Relaxed point defects in Sc7Ir8Na15O30 (C2/m)

Each is one defect in a periodic cell, named by the atoms that it adds and removes. Nearby atoms may have rearranged, and its site needn't be the most stable one. Unless it was free, the lattice is the bulk crystal's, which may come from another functional.

O in place of one Na atom (Ir16Na29O61Sc14, charge -1), loosely relaxed in r2SCAN:
120
Lattice="0 9.3761 0 8.2007 4.6881 0.1001 4.0912 0 -17.3973" pbc="T T T"
Sc 4.136 3.072 -17.28
O 5.482 1.48 -17.235
O 5.507 4.693 -17.165
O 5.447 7.782 -17.033
Na 7.168 6.265 -16.519
Na 7.041 9.384 -16.433
Na 6.971 3.003 -16.315
O 8.827 4.549 -15.943
O 8.682 10.967 -15.873
O 8.804 7.748 -15.843
Ir 10.169 6.148 -15.624
Ir 10.233 12.405 -15.648
Sc 10.069 9.506 -15.52
O 11.531 4.579 -15.31
O 11.291 7.752 -15.289
O 4.544 2.813 -15.171
O 11.668 10.866 -15.238
Na 5.235 4.814 -14.679
Na 5.117 7.861 -14.725
O 6.813 6.3 -14.134
O 6.859 9.346 -14.12
O 6.88 3.145 -14.016
Sc 8.252 4.73 -13.878
Ir 8.228 7.813 -13.826
Ir 8.195 10.942 -13.817
O 9.663 6.261 -13.582
O 9.632 12.47 -13.634
O 9.583 9.372 -13.484
Na 3.177 0.094 -13.098
Na 3.243 3.055 -13.112
Na 3.091 6.29 -13.023
O 4.826 4.696 -12.451
O 4.75 1.609 -12.253
O 4.75 7.825 -12.349
Sc 6.173 9.455 -12.153
Ir 6.184 3.14 -12.073
Ir 6.171 6.279 -12.115
O 7.565 4.715 -11.843
O 7.561 7.829 -11.82
O 7.615 10.978 -11.792
Na 9.255 6.311 -11.269
Na 9.266 12.501 -11.269
Na 9.24 9.37 -11.232
O 2.692 3.178 -10.725
O 2.695 6.214 -10.727
O 2.727 9.393 -10.739
Sc 4.161 4.68 -10.457
Ir 4.069 7.809 -10.365
Ir 4.063 1.593 -10.317
O 5.519 3.097 -10.055
O 5.523 6.302 -10.115
O 5.428 9.389 -10.075
Na 7.222 4.697 -9.528
Na 7.163 7.803 -9.501
Na 7.171 10.978 -9.482
O 8.884 6.254 -8.96
O 8.887 12.51 -8.955
O 8.842 9.379 -8.838
Sc 2.075 3.115 -8.686
Sc 2.07 6.264 -8.695
Sc 2.092 9.382 -8.706
O 3.492 4.695 -8.423
O 3.447 1.565 -8.265
O 3.464 7.813 -8.312
Na 5.172 3.094 -7.779
Na 5.173 6.282 -7.802
Na 5.125 9.374 -7.751
O 6.906 4.687 -7.201
O 6.814 7.768 -7.16
O 6.81 10.965 -7.162
Ir 8.275 6.264 -6.919
Ir 8.267 12.476 -6.918
Sc 8.181 9.37 -6.817
O 9.611 4.675 -6.571
O 9.642 7.855 -6.546
O 9.642 10.892 -6.547
Na 3.104 4.676 -6.05
Na 3.092 1.589 -6.035
Na 3.085 7.771 -6.023
O 4.78 3.1 -5.472
O 4.747 6.251 -5.455
O 4.784 9.345 -5.428
Sc 6.164 4.691 -5.175
Ir 6.163 7.789 -5.156
Ir 6.164 10.919 -5.164
O 7.598 6.25 -4.922
O 7.578 12.469 -4.928
O 7.515 9.351 -4.796
Na 9.22 14.052 -4.266
Na 9.221 7.765 -4.245
Na 9.217 10.947 -4.247
O 2.691 1.575 -3.794
O 2.734 4.674 -3.794
O 2.654 7.771 -3.674
Ir 4.098 3.111 -3.472
Ir 4.088 6.242 -3.438
Sc 4.056 9.381 -3.406
O 5.481 4.679 -3.156
O 5.488 7.788 -3.159
O 5.492 10.934 -3.16
Na 7.157 12.435 -2.581
Na 7.156 6.27 -2.541
Na 7.131 9.336 -2.516
O 0.588 6.172 -2.056
O 0.618 9.317 -2.063
O 0.607 3.119 -2.011
Ir 1.988 1.525 -1.78
Sc 2.056 4.653 -1.773
Ir 1.969 7.75 -1.681
O 3.419 3.043 -1.493
O 3.445 6.258 -1.44
O 3.35 9.319 -1.405
Na 5.091 4.627 -0.84
Na 5.093 7.769 -0.775
Na 5.033 10.962 -0.796
O 6.765 12.457 -0.293
O 6.761 6.214 -0.228
O 6.751 9.368 -0.125
Sc 8.163 10.915 0.091
Sc 8.166 14.038 0.097

O in place of one Na atom (Ir16Na29O61Sc14, charge -3), loosely relaxed in r2SCAN:
120
Lattice="0 9.3761 0 8.2007 4.6881 0.1001 4.0912 0 -17.3973" pbc="T T T"
O 5.447 1.515 -17.2
O 5.445 7.818 -17.109
Na 7.102 6.202 -16.559
Na 7.147 9.432 -16.448
O 9.343 4.782 -15.946
O 8.888 7.705 -15.856
O 7.046 4.128 -15.833
O 8.975 10.955 -15.708
Ir 10.497 6.325 -15.617
Ir 10.426 12.485 -15.59
Sc 10.276 9.299 -15.496
O 3.653 3.264 -15.362
O 3.625 0.031 -15.347
O 11.741 10.838 -15.255
Na 5.397 1.755 -14.963
Na 5.225 4.702 -14.795
Na 5.171 7.768 -14.746
Sc 8.044 4.503 -14.319
O 6.863 9.348 -14.101
O 6.829 6.318 -14.042
O 6.823 2.868 -13.778
Ir 8.286 7.766 -13.84
O 9.721 6.26 -13.678
Ir 8.311 10.875 -13.736
O 9.723 12.439 -13.616
O 9.728 9.289 -13.492
Na 3.203 3.04 -13.076
Na 3.147 6.226 -13.062
Na 11.275 14.06 -12.998
O 4.864 4.613 -12.44
O 4.748 7.772 -12.327
O 4.738 1.519 -12.248
Ir 6.189 6.215 -12.091
Sc 6.188 9.356 -12.136
Ir 6.195 3.04 -11.936
O 7.536 4.642 -11.843
O 7.593 7.769 -11.821
O 7.608 10.859 -11.699
Na 9.224 6.188 -11.4
Na 9.225 12.478 -11.356
Na 9.256 9.313 -11.262
O 2.714 9.327 -10.759
O 2.684 3.124 -10.723
O 2.686 6.163 -10.744
Sc 4.183 4.641 -10.467
Ir 4.055 7.749 -10.358
Ir 4.031 1.535 -10.299
O 5.507 6.244 -10.06
O 5.405 9.33 -10.053
O 5.442 3.052 -9.926
Na 7.216 4.657 -9.541
Na 7.163 7.75 -9.53
Na 7.152 10.945 -9.474
O 8.873 6.221 -8.975
O 8.876 12.486 -8.968
O 8.823 9.347 -8.849
Sc 2.057 3.089 -8.71
Sc 2.061 6.237 -8.731
Sc 2.082 9.355 -8.74
O 3.451 4.674 -8.418
O 3.425 1.539 -8.256
O 3.44 7.788 -8.302
Na 5.15 6.26 -7.805
Na 5.105 9.358 -7.753
Na 5.141 3.083 -7.749
O 6.886 4.685 -7.212
O 6.786 7.767 -7.187
O 6.797 10.951 -7.182
Ir 8.246 6.262 -6.934
Ir 8.242 12.471 -6.934
Sc 8.161 9.357 -6.837
O 9.579 4.675 -6.59
O 9.619 7.846 -6.558
O 9.613 10.886 -6.574
Na 3.075 4.684 -6.091
Na 3.061 1.575 -6.039
Na 3.055 7.784 -6.037
O 4.75 3.11 -5.538
O 4.726 6.264 -5.503
O 4.76 9.368 -5.432
Sc 6.112 4.686 -5.178
Ir 6.134 7.803 -5.179
Ir 6.135 10.939 -5.184
O 7.554 6.256 -4.947
O 7.549 12.493 -4.947
O 7.482 9.368 -4.813
Na 9.178 4.691 -4.27
Na 9.188 7.788 -4.274
Na 9.186 10.979 -4.287
O 2.705 4.714 -3.862
O 2.637 1.59 -3.803
O 2.638 7.814 -3.747
Ir 4.05 3.134 -3.531
Ir 4.056 6.274 -3.485
Sc 4.012 9.41 -3.371
O 5.429 4.7 -3.174
O 5.457 7.819 -3.187
O 5.446 10.97 -3.201
Na 7.12 6.285 -2.559
Na 7.082 12.491 -2.56
Na 7.083 9.402 -2.523
O 0.537 6.291 -2.166
O 0.584 3.145 -2.141
O 0.602 9.367 -2.075
Ir 1.963 1.583 -1.782
Sc 1.992 4.733 -1.814
Ir 1.952 7.802 -1.735
O 3.37 3.109 -1.604
O 3.421 6.304 -1.5
O 3.342 9.38 -1.383
Na 5.074 7.778 -0.778
Na 4.926 4.617 -0.72
Na 4.853 11.12 -0.566
O 6.808 6.293 -0.321
O 6.724 12.543 -0.304
O 6.666 9.378 -0.178
Sc 0.037 3.139 -0.018
O 1.184 4.812 -0.027
Sc 8.123 4.705 0.089
Sc 8.064 10.973 0.065

O in place of one Na atom (Ir16Na29O61Sc14, charge -2, atomic moments summing to 0.9 μB), loosely relaxed in r2SCAN:
120
Lattice="0 9.3761 0 8.2007 4.6881 0.1001 4.0912 0 -17.3973" pbc="T T T"
O 5.359 4.805 -17.349
O 5.445 1.525 -17.151
O 5.465 7.819 -17.081
Na 7.15 6.135 -16.508
Na 7.156 9.47 -16.452
O 9.203 4.801 -15.964
O 8.869 7.732 -15.862
O 7.081 3.904 -15.698
O 8.953 10.942 -15.736
Ir 10.433 6.326 -15.634
Ir 10.363 12.498 -15.602
Sc 10.266 9.317 -15.513
O 3.618 3.234 -15.353
O 11.758 4.716 -15.262
O 11.709 10.882 -15.263
Na 5.278 1.655 -14.879
Na 5.208 4.7 -14.797
Na 5.174 7.771 -14.752
Sc 8.157 4.517 -14.144
O 6.845 6.279 -14.088
O 6.861 9.352 -14.102
O 6.796 2.897 -13.861
Ir 8.264 7.766 -13.851
Ir 8.282 10.891 -13.769
O 9.675 6.227 -13.677
O 9.698 12.456 -13.603
O 9.678 9.313 -13.499
Na 3.148 3.05 -13.074
Na 3.126 6.236 -13.066
Na 3.085 9.366 -13.082
O 4.837 4.633 -12.468
O 4.743 7.768 -12.35
O 4.727 1.533 -12.289
Ir 6.183 6.218 -12.124
Sc 6.173 9.352 -12.119
Ir 6.162 3.065 -11.994
O 7.551 4.642 -11.902
O 7.583 7.769 -11.833
O 7.578 10.884 -11.735
Na 9.226 6.214 -11.364
Na 9.232 9.327 -11.261
Na 9.23 12.453 -11.314
O 2.707 9.337 -10.754
O 2.677 3.132 -10.734
O 2.679 6.173 -10.749
Sc 4.163 4.652 -10.476
Ir 4.049 7.759 -10.369
Ir 4.029 1.544 -10.322
O 5.509 6.253 -10.104
O 5.404 9.339 -10.066
O 5.458 3.059 -9.986
Na 7.206 4.661 -9.56
Na 7.158 7.755 -9.521
Na 7.142 10.948 -9.482
O 8.865 6.228 -8.984
O 8.866 12.487 -8.974
O 8.821 9.355 -8.855
Sc 2.051 3.095 -8.709
Sc 2.054 6.24 -8.723
Sc 2.063 9.361 -8.727
O 3.458 4.676 -8.436
O 3.425 1.544 -8.282
O 3.436 7.795 -8.322
Na 5.141 3.087 -7.776
Na 5.15 6.266 -7.818
Na 5.101 9.364 -7.759
O 6.885 4.685 -7.221
O 6.789 7.766 -7.185
O 6.792 10.96 -7.178
Ir 8.249 6.261 -6.938
Ir 8.244 12.475 -6.936
Sc 8.159 9.362 -6.833
O 9.586 4.676 -6.585
O 9.619 7.848 -6.561
O 9.615 10.889 -6.573
Na 3.08 4.684 -6.086
Na 3.063 1.581 -6.037
Na 3.06 7.776 -6.037
O 4.752 3.111 -5.523
O 4.732 6.263 -5.493
O 4.756 9.37 -5.436
Sc 6.13 4.686 -5.193
Ir 6.138 7.806 -5.179
Ir 6.139 10.937 -5.179
O 7.565 6.261 -4.948
O 7.558 12.489 -4.945
O 7.487 9.37 -4.815
Na 9.199 4.687 -4.268
Na 9.197 7.788 -4.266
Na 9.192 10.975 -4.274
O 2.645 1.588 -3.764
O 2.712 4.711 -3.845
O 2.645 7.808 -3.724
Ir 4.062 3.136 -3.513
Ir 4.069 6.267 -3.477
Sc 4.039 9.4 -3.387
O 5.451 4.699 -3.184
O 5.471 7.814 -3.178
O 5.46 10.968 -3.184
Na 7.14 6.29 -2.569
Na 7.109 12.484 -2.567
Na 7.102 9.39 -2.527
O 0.593 3.162 -2.11
O 0.556 6.272 -2.131
O 0.614 9.37 -2.069
Ir 1.972 1.588 -1.751
Sc 2.022 4.722 -1.804
Ir 1.966 7.802 -1.717
O 3.393 3.111 -1.567
O 3.434 6.302 -1.48
O 3.345 9.383 -1.392
Na 5.039 4.65 -0.819
Na 5.076 7.787 -0.78
Na 4.911 11.093 -0.619
O 6.813 6.29 -0.314
O 6.745 12.537 -0.287
O 6.709 9.382 -0.171
Sc 0.051 3.137 -0.009
Sc 8.157 4.705 0.082
Sc 8.116 10.973 0.057

O in place of one Sc atom (Ir16Na30O61Sc13, charge +1), loosely relaxed in r2SCAN:
120
Lattice="0 9.3761 0 8.2007 4.6881 0.1001 4.0912 0 -17.3973" pbc="T T T"
Sc 4.125 3.11 -17.387
Sc 4.126 6.267 -17.389
O 5.545 4.689 -17.15
O 5.506 1.558 -17.026
O 5.505 7.819 -17.024
Na 7.212 3.09 -16.513
Na 7.212 6.286 -16.514
Na 7.181 9.376 -16.543
O 8.944 4.69 -15.943
O 8.862 7.816 -15.908
O 8.863 10.939 -15.907
Ir 10.301 6.28 -15.614
Sc 10.246 9.377 -15.556
Ir 10.301 12.475 -15.612
O 11.607 4.69 -15.258
O 11.687 10.912 -15.251
O 11.687 7.841 -15.249
Na 5.141 4.687 -14.743
Na 5.185 1.544 -14.629
Na 5.182 7.827 -14.63
O 7.007 9.374 -14.27
O 6.805 3.134 -14.18
O 6.804 6.237 -14.182
Sc 8.282 4.687 -13.928
Ir 8.193 7.796 -13.9
Ir 8.196 10.951 -13.898
O 9.642 6.262 -13.615
O 9.642 12.49 -13.612
O 9.527 9.373 -13.533
Na 3.303 9.373 -12.969
Na 11.191 7.847 -12.942
Na 11.187 10.901 -12.942
O 4.697 4.688 -12.453
O 4.695 1.808 -12.314
O 4.689 7.561 -12.316
Ir 6.136 3.155 -12.173
Ir 6.137 6.222 -12.177
O 7.603 7.508 -12.057
O 7.6 11.243 -12.054
O 7.582 4.688 -11.92
Na 9.284 6.219 -11.265
Na 8.746 9.377 -11.284
Na 9.285 12.532 -11.267
O 2.619 3.165 -10.719
O 2.616 6.205 -10.724
O 2.685 9.377 -10.73
O 6.472 9.366 -10.718
Sc 4.036 4.686 -10.454
Ir 4.015 1.611 -10.418
Ir 4.011 7.764 -10.417
O 5.481 3.119 -10.172
O 5.48 6.258 -10.173
O 5.196 9.374 -10.06
Na 7.165 4.687 -9.561
Na 7.155 7.7 -9.495
Na 7.155 11.047 -9.508
O 8.827 6.242 -8.96
O 8.827 12.509 -8.961
O 8.817 9.376 -8.798
Sc 10.206 4.688 -8.575
Sc 10.201 7.808 -8.579
Sc 10.202 10.947 -8.584
O 3.407 1.549 -8.366
O 3.446 4.688 -8.428
O 3.408 7.827 -8.362
Na 5.122 3.096 -7.815
Na 5.121 6.276 -7.814
Na 5.081 9.376 -7.721
O 6.87 4.688 -7.215
O 6.767 10.982 -7.154
O 6.767 7.769 -7.148
Ir 8.23 6.269 -6.912
Ir 8.23 12.483 -6.914
Sc 8.142 9.38 -6.812
O 9.575 4.688 -6.548
O 9.602 7.85 -6.534
O 9.602 10.902 -6.535
Na 3.08 4.688 -6.06
Na 3.059 1.605 -6.034
Na 3.059 7.771 -6.034
O 4.739 3.114 -5.459
O 4.738 6.259 -5.461
O 4.748 9.375 -5.438
Sc 6.154 4.687 -5.193
Ir 6.135 7.808 -5.155
Ir 6.135 10.943 -5.156
O 7.563 6.276 -4.917
O 7.564 12.476 -4.919
O 7.465 9.374 -4.795
Na 9.216 4.688 -4.241
Na 9.216 7.784 -4.242
Na 9.216 10.97 -4.242
O 2.763 4.69 -3.79
O 2.667 1.588 -3.678
O 2.668 7.789 -3.678
Ir 4.097 3.122 -3.444
Ir 4.097 6.255 -3.445
Sc 4.085 9.377 -3.421
O 5.483 4.689 -3.168
O 5.497 7.803 -3.14
O 5.497 10.952 -3.143
Na 7.175 6.29 -2.563
Na 7.174 12.464 -2.564
Na 7.156 9.376 -2.521
O 0.629 3.167 -2.04
O 0.629 6.21 -2.041
O 0.652 9.377 -2.031
Sc 2.087 4.687 -1.773
Ir 2.003 1.582 -1.683
Ir 2.002 7.795 -1.683
O 3.464 3.084 -1.452
O 3.464 6.294 -1.455
O 3.365 9.377 -1.411
Na 5.161 4.689 -0.843
Na 5.119 7.782 -0.808
Na 5.12 10.974 -0.807
O 6.826 6.251 -0.24
O 6.815 9.377 -0.156
O 6.826 12.503 -0.238
Sc 0.035 9.376 0.001

O in place of one Sc atom (Ir16Na30O61Sc13, charge -1, atomic moments summing to 1.9 μB), loosely relaxed in r2SCAN:
120
Lattice="0 9.3761 0 8.2007 4.6881 0.1001 4.0912 0 -17.3973" pbc="T T T"
Sc 4.105 3.109 -17.382
Sc 4.106 6.267 -17.384
Sc 12.28 4.688 -17.262
O 5.534 4.688 -17.153
O 5.486 1.556 -17.033
O 5.486 7.821 -17.032
Na 7.198 3.085 -16.5
Na 7.199 6.29 -16.501
Na 7.16 9.376 -16.532
O 8.952 4.688 -15.934
O 8.865 7.796 -15.929
O 8.864 10.956 -15.927
Ir 10.313 6.272 -15.632
Ir 10.313 12.481 -15.631
Sc 10.212 9.377 -15.544
O 11.683 7.853 -15.259
O 11.683 10.899 -15.26
O 11.642 4.688 -15.234
Na 5.13 4.687 -14.734
Na 5.189 1.527 -14.581
Na 5.189 7.847 -14.581
O 6.977 9.375 -14.28
O 6.792 3.136 -14.185
O 6.791 6.236 -14.186
Sc 8.251 4.688 -13.892
Ir 8.186 7.794 -13.903
Ir 8.186 10.955 -13.9
O 9.646 6.254 -13.651
O 9.645 12.496 -13.648
O 9.519 9.374 -13.535
Na 3.325 9.376 -12.955
Na 11.179 7.845 -12.949
Na 11.179 10.903 -12.949
O 4.686 4.687 -12.475
O 4.646 1.801 -12.332
O 4.643 7.573 -12.333
Ir 6.13 3.143 -12.167
Ir 6.129 6.231 -12.168
O 7.62 7.51 -12.034
O 7.62 11.238 -12.03
O 7.593 4.688 -11.9
Na 9.295 6.228 -11.281
Na 8.707 9.375 -11.299
Na 9.297 12.524 -11.284
O 2.599 3.195 -10.737
O 2.598 6.179 -10.741
O 2.668 9.377 -10.733
O 6.444 9.368 -10.652
Sc 4.053 4.685 -10.498
Ir 3.994 1.614 -10.399
Ir 3.991 7.761 -10.399
O 5.476 3.112 -10.162
O 5.473 6.263 -10.162
O 5.166 9.375 -9.98
Na 7.18 4.687 -9.578
Na 7.176 7.682 -9.531
Na 7.178 11.063 -9.536
O 8.849 6.239 -8.951
O 8.849 12.513 -8.95
O 8.844 9.376 -8.794
Sc 2.055 9.377 -8.686
Sc 10.24 7.808 -8.605
Sc 10.241 10.947 -8.609
O 3.47 4.689 -8.43
O 3.419 1.554 -8.308
O 3.421 7.824 -8.307
Na 5.137 3.089 -7.828
Na 5.137 6.285 -7.827
Na 5.102 9.376 -7.711
O 6.874 4.689 -7.222
O 6.784 7.772 -7.157
O 6.782 10.981 -7.157
Ir 8.245 6.269 -6.914
Ir 8.245 12.484 -6.914
Sc 8.163 9.379 -6.83
O 9.584 4.688 -6.548
O 9.615 7.848 -6.536
O 9.616 10.906 -6.537
Na 3.088 4.689 -6.07
Na 3.064 1.607 -6.031
Na 3.065 7.769 -6.031
O 4.747 3.114 -5.453
O 4.747 6.261 -5.454
O 4.759 9.377 -5.433
Sc 6.165 4.688 -5.204
Ir 6.149 7.81 -5.156
Ir 6.148 10.942 -5.156
O 7.574 6.272 -4.91
O 7.575 12.481 -4.909
O 7.496 9.376 -4.798
Na 1.019 0 -4.337
Na 9.22 7.792 -4.248
Na 9.22 10.961 -4.248
O 2.742 4.689 -3.798
O 2.666 1.583 -3.681
O 2.666 7.793 -3.68
Ir 4.094 3.123 -3.444
Ir 4.094 6.254 -3.444
Sc 4.088 9.377 -3.418
O 5.481 4.688 -3.171
O 5.498 7.8 -3.142
O 5.498 10.954 -3.143
Na 7.177 6.287 -2.566
Na 7.177 12.467 -2.565
Na 7.159 9.376 -2.528
O 0.624 3.167 -2.043
O 0.624 6.209 -2.045
O 0.65 9.377 -2.02
Sc 2.085 4.687 -1.776
Ir 1.994 1.582 -1.681
Ir 1.994 7.794 -1.681
O 3.458 3.087 -1.442
O 3.457 6.289 -1.443
O 3.364 9.376 -1.406
Na 5.145 4.688 -0.843
Na 5.108 7.78 -0.812
Na 5.109 10.974 -0.81
O 6.817 6.253 -0.283
O 6.817 12.499 -0.281
O 6.799 9.376 -0.168

O in place of one Sc atom (Ir16Na30O61Sc13, charge -3), loosely relaxed in r2SCAN:
120
Lattice="0 9.3761 0 8.2007 4.6881 0.1001 4.0912 0 -17.3973" pbc="T T T"
Sc 12.245 4.683 -17.286
Sc 12.232 7.796 -17.277
Sc 12.232 10.946 -17.278
O 5.474 4.682 -17.135
O 5.44 1.554 -17.03
O 5.44 7.81 -17.026
Na 7.173 3.082 -16.506
Na 7.172 6.273 -16.502
Na 7.114 9.366 -16.453
O 8.938 4.683 -15.932
O 8.829 7.763 -15.922
O 8.829 10.977 -15.924
Ir 10.287 6.266 -15.647
Ir 10.286 12.476 -15.646
Sc 10.156 9.372 -15.47
O 11.626 4.683 -15.257
O 11.646 7.858 -15.252
O 11.646 10.885 -15.253
Na 5.125 4.684 -14.777
Na 5.105 1.599 -14.688
Na 5.105 7.769 -14.686
O 6.8 3.11 -14.261
O 6.798 6.253 -14.256
O 6.815 9.371 -14.149
Sc 8.124 4.681 -13.869
Ir 8.197 7.802 -13.89
Ir 8.199 10.938 -13.891
O 9.617 6.257 -13.685
O 9.619 12.483 -13.682
O 9.544 9.369 -13.487
Na 3.156 3.18 -12.902
Na 11.237 4.68 -12.917
Na 3.162 6.182 -12.905
O 4.884 4.679 -12.56
O 4.709 1.556 -12.421
O 4.716 7.805 -12.42
Ir 6.141 3.098 -12.177
Ir 6.141 6.26 -12.174
Sc 6.131 9.377 -12.054
O 7.516 4.677 -11.868
O 7.581 7.837 -11.901
O 7.586 10.905 -11.902
Na 9.1 6.212 -11.291
Na 9.103 12.518 -11.275
Na 9.382 9.373 -11.223
O 2.591 9.37 -10.77
O 10.704 7.548 -10.711
O 10.718 11.189 -10.713
Ir 4.058 1.533 -10.412
Ir 4.064 7.835 -10.413
O 5.614 2.866 -10.226
O 5.607 6.49 -10.22
O 5.549 9.373 -10.069
Na 6.917 4.688 -9.648
Na 7.27 7.823 -9.53
Na 7.28 10.929 -9.506
O 3.597 4.59 -9.258
O 8.872 6.251 -8.893
O 8.919 9.374 -8.854
O 8.9 12.464 -8.871
Sc 2.191 3.115 -8.839
Sc 2.264 6.212 -8.847
Sc 2.076 9.358 -8.773
O 3.515 7.843 -8.353
O 3.497 1.551 -8.349
Na 5.178 3.132 -8.01
Na 5.252 6.333 -7.975
O 3.593 4.82 -7.791
Na 5.159 9.399 -7.8
O 6.863 4.689 -7.272
O 6.821 7.8 -7.125
O 6.801 10.97 -7.131
Ir 8.253 6.265 -6.901
Sc 8.278 9.395 -6.877
Ir 8.249 12.485 -6.894
O 9.608 4.684 -6.578
O 9.626 7.82 -6.534
O 9.626 10.94 -6.527
Na 3.09 1.609 -6.098
Na 3.106 7.741 -6.104
Na 3.036 4.666 -5.842
O 4.762 9.375 -5.45
O 4.748 3.103 -5.388
O 4.757 6.267 -5.381
Sc 6.197 4.681 -5.292
Ir 6.158 7.809 -5.145
Ir 6.154 10.944 -5.146
O 7.565 6.264 -4.871
O 7.56 12.49 -4.861
O 7.523 9.378 -4.838
Na 9.227 4.686 -4.278
Na 9.202 7.766 -4.246
Na 9.204 10.989 -4.241
O 2.654 1.569 -3.661
O 2.719 4.687 -3.708
O 2.654 7.802 -3.657
Ir 4.086 3.113 -3.407
Ir 4.087 6.259 -3.406
Sc 4.09 9.371 -3.448
O 5.456 4.685 -3.176
O 5.488 7.804 -3.118
O 5.486 10.943 -3.12
Na 7.145 6.265 -2.59
Na 7.145 9.37 -2.56
Na 7.145 12.479 -2.585
O 0.589 3.164 -2.034
O 0.589 6.203 -2.033
O 0.63 9.373 -2.038
Ir 1.967 1.579 -1.673
Sc 2.041 4.682 -1.731
Ir 1.965 7.789 -1.67
O 3.421 3.086 -1.401
O 3.418 6.282 -1.399
O 3.331 9.372 -1.396
Na 5.119 4.683 -0.85
Na 5.07 7.786 -0.803
Na 5.07 10.958 -0.806
O 6.783 6.242 -0.318
O 6.783 12.5 -0.316
O 6.747 9.37 -0.164

O in place of one Sc atom (Ir16Na30O61Sc13, charge -5), loosely relaxed in r2SCAN:
120
Lattice="0 9.3761 0 8.2007 4.6881 0.1001 4.0912 0 -17.3973" pbc="T T T"
O 5.563 4.69 -17.099
O 5.528 7.79 -17.041
O 5.521 1.561 -16.92
Na 7.276 3.095 -16.565
Na 7.232 6.271 -16.52
Na 7.16 9.377 -16.442
O 8.968 4.691 -15.902
O 8.857 7.784 -15.886
O 8.857 10.951 -15.868
Ir 10.33 6.272 -15.625
Ir 10.318 12.47 -15.607
Sc 10.246 9.367 -15.514
O 11.656 4.679 -15.333
O 11.693 7.856 -15.241
O 11.698 10.886 -15.248
Na 5.165 4.671 -14.784
Na 5.112 1.577 -14.709
Na 5.12 7.786 -14.74
O 6.813 3.108 -14.232
O 6.811 6.246 -14.229
O 6.824 9.362 -14.136
Sc 8.17 4.667 -13.896
Ir 8.21 7.795 -13.873
Ir 8.207 10.934 -13.864
O 9.632 6.253 -13.65
O 9.62 12.48 -13.613
O 9.562 9.364 -13.508
Na 11.247 14.047 -12.959
Na 3.152 3.168 -12.916
Na 3.151 6.193 -12.928
O 4.874 4.678 -12.559
O 4.703 1.546 -12.409
O 4.707 7.808 -12.417
Ir 6.13 3.097 -12.164
Ir 6.131 6.259 -12.165
Sc 6.139 9.37 -12.066
O 7.503 4.678 -11.875
O 7.575 7.832 -11.873
O 7.573 10.9 -11.862
Na 9.096 6.206 -11.302
Na 9.096 12.523 -11.285
Na 9.371 9.365 -11.244
O 2.579 9.367 -10.777
O 10.689 7.55 -10.715
O 10.699 11.179 -10.723
Ir 4.038 1.531 -10.406
Ir 4.042 7.828 -10.411
O 5.583 2.872 -10.206
O 5.581 6.482 -10.202
O 5.521 9.366 -10.071
Na 6.898 4.683 -9.648
Na 7.244 7.82 -9.523
Na 7.248 10.93 -9.506
O 3.561 4.604 -9.277
Sc 2.222 6.211 -8.853
O 8.858 6.25 -8.922
O 8.892 9.37 -8.86
O 8.879 12.467 -8.901
Sc 2.168 3.118 -8.839
Sc 10.245 14.047 -8.677
O 3.464 1.545 -8.339
O 3.479 7.832 -8.349
Na 5.147 3.115 -7.963
Na 5.205 6.31 -7.936
O 3.535 4.783 -7.805
Na 5.116 9.382 -7.778
O 6.834 4.686 -7.272
O 6.788 7.796 -7.158
O 6.767 10.955 -7.166
Ir 8.223 6.262 -6.922
Sc 8.233 9.388 -6.868
Ir 8.212 12.476 -6.916
O 9.567 4.677 -6.582
O 9.591 7.822 -6.539
O 9.589 10.93 -6.54
Na 3.032 1.589 -6.056
Na 3.055 7.75 -6.077
Na 2.993 4.672 -5.847
O 4.679 3.071 -5.473
O 4.727 6.269 -5.433
O 4.71 9.358 -5.415
Sc 6.129 4.653 -5.261
Ir 6.126 7.809 -5.159
Ir 6.096 10.924 -5.174
O 7.536 6.257 -4.923
O 7.51 12.462 -4.917
O 7.488 9.381 -4.838
Na 9.15 4.667 -4.223
Na 9.178 7.779 -4.222
Na 9.159 10.975 -4.197
O 2.736 4.719 -3.716
O 2.594 7.796 -3.711
O 2.624 1.633 -3.606
Ir 4.105 3.159 -3.408
Ir 4.078 6.296 -3.424
Sc 3.958 9.379 -3.352
O 5.48 4.755 -3.227
O 5.421 10.901 -3.166
O 5.476 7.836 -3.142
Na 7.232 6.224 -2.597
Na 6.951 12.338 -2.575
Na 7.142 9.36 -2.539
O 0.574 3.229 -2.058
O 8.492 13.661 -2.117
O 0.637 6.145 -2.026
Sc 2.205 4.549 -1.692
Ir 1.924 7.78 -1.703
Ir 1.917 1.676 -1.569
O 3.9 3.476 -1.376
O 3.462 6.376 -1.42
O 3.288 9.408 -1.361
Na 5.34 4.857 -0.78
Na 5.132 7.822 -0.788
Na 5.058 11.025 -0.777
O 6.879 6.289 -0.266
Sc 0.141 9.387 -0.225
O 6.784 9.386 -0.15
O 6.849 12.489 -0.21
Sc 0.089 3.083 -0.008
Sc 0.025 6.252 -0.021
